Relaxed structures from a DFT study of the reaction Mo((CH3)3CN)2(N(CH3)2)2* → Mo((CH3)3CN)(N(CH3)2)2* + (CH3)3CN* on Mo(110) precovered with 9.1 NH per nm²

They can include metastable forms and reference structures, such as a clean host or a free molecule. Learned potentials proposed many of the starting structures, and made any amorphous part.

A slab (H16Mo100N16), relaxed in rev-vdW-DF2 with the first 50 atoms held:
132
Lattice="13.6343 0 0 -4.5448 12.8545 0 0 0 25" pbc="T T F"
Mo 0 0 6
Mo 2.727 0 6
Mo 5.454 0 6
Mo 8.181 0 6
Mo 10.907 0 6
Mo -0.909 2.571 6
Mo 1.818 2.571 6
Mo 4.545 2.571 6
Mo 7.272 2.571 6
Mo 9.998 2.571 6
Mo -1.818 5.142 6
Mo 0.909 5.142 6
Mo 3.636 5.142 6
Mo 6.363 5.142 6
Mo 9.089 5.142 6
Mo -2.727 7.713 6
Mo 0 7.713 6
Mo 2.727 7.713 6
Mo 5.454 7.713 6
Mo 8.181 7.713 6
Mo -3.636 10.284 6
Mo -0.909 10.284 6
Mo 1.818 10.284 6
Mo 4.545 10.284 6
Mo 7.272 10.284 6
Mo 0.909 1.286 8.226
Mo 3.636 1.286 8.226
Mo 6.363 1.286 8.226
Mo 9.089 1.286 8.226
Mo 11.816 1.286 8.226
Mo 0 3.856 8.226
Mo 2.727 3.856 8.226
Mo 5.454 3.856 8.226
Mo 8.181 3.856 8.226
Mo 10.907 3.856 8.226
Mo -0.909 6.427 8.226
Mo 1.818 6.427 8.226
Mo 4.545 6.427 8.226
Mo 7.272 6.427 8.226
Mo 9.999 6.427 8.226
Mo -1.818 8.998 8.226
Mo 0.909 8.998 8.226
Mo 3.636 8.998 8.226
Mo 6.363 8.998 8.226
Mo 9.089 8.998 8.226
Mo -2.727 11.569 8.226
Mo 0 11.569 8.226
Mo 2.727 11.569 8.226
Mo 5.454 11.569 8.226
Mo 8.181 11.569 8.226
Mo 8.157 0.001 10.446
Mo 1.855 2.528 10.445
Mo 4.567 2.548 10.442
Mo 7.287 2.547 10.44
Mo 10.005 2.541 10.438
Mo 9.126 5.134 10.446
Mo 6.424 5.167 10.43
Mo 1.819 10.307 10.443
Mo 4.551 10.295 10.438
Mo 7.276 10.262 10.422
Mo -1.82 12.824 10.429
Mo 6.332 12.827 10.436
Mo 9.043 12.805 10.438
Mo 5.442 0.021 10.455
Mo -0.888 2.525 10.49
Mo -1.765 5.117 10.461
Mo 0.978 5.098 10.488
Mo 3.699 5.142 10.459
Mo -2.706 7.707 10.454
Mo 0.03 7.702 10.467
Mo 2.754 7.727 10.486
Mo 5.477 7.742 10.482
Mo 8.2 7.724 10.452
Mo -0.902 10.294 10.462
Mo 9.994 10.266 10.462
Mo 5.374 11.578 12.543
Mo 0.884 1.027 12.64
Mo 6.308 1.315 12.624
Mo 9.081 1.323 12.585
Mo 5.833 3.94 12.643
Mo 2.627 11.554 12.577
Mo 3.475 1.186 12.678
Mo 11.783 1.345 12.712
Mo 0.315 3.719 12.741
Mo 3.147 3.817 12.706
Mo 8.436 3.857 12.664
Mo 11.094 3.92 12.669
Mo -0.773 6.324 12.75
Mo 4.658 6.387 12.745
Mo 7.398 6.444 12.747
Mo 10.113 6.451 12.741
Mo -1.851 8.897 12.74
Mo 0.842 8.894 12.688
Mo 3.515 8.983 12.71
Mo 6.248 9.01 12.71
Mo -2.803 11.446 12.683
Mo -0.044 11.474 12.666
Mo 8.051 11.587 12.696
Mo 1.938 6.302 12.766
Mo 9.001 8.986 12.771
N 4.77 2.489 13.746
N 1.845 2.528 13.793
N 12.348 2.938 13.915
N 9.361 10.668 13.949
N 13.056 0.334 13.951
N 0.535 5.361 13.995
N 3.283 5.419 14.014
N 8.711 5.433 13.956
N 6.006 5.48 13.99
N 11.418 5.49 13.967
N -0.525 7.989 13.967
N 2.161 8.042 13.955
N 4.86 8.116 13.952
N 7.564 8.124 13.994
N 10.351 8.076 14.008
N -1.41 10.649 13.955
H 1.862 2.503 14.823
H 4.742 2.502 14.775
H 12.415 2.916 14.939
H 13.128 0.268 14.972
H 0.571 5.352 15.022
H 3.329 5.412 15.04
H 8.771 5.412 14.98
H 11.48 5.408 14.988
H 6.042 5.458 15.016
H -0.426 7.952 14.988
H 2.213 7.977 14.978
H 4.915 8.038 14.974
H 10.421 8.021 15.03
H 7.565 8.068 15.019
H -1.374 10.55 14.975
H 9.463 10.651 14.97
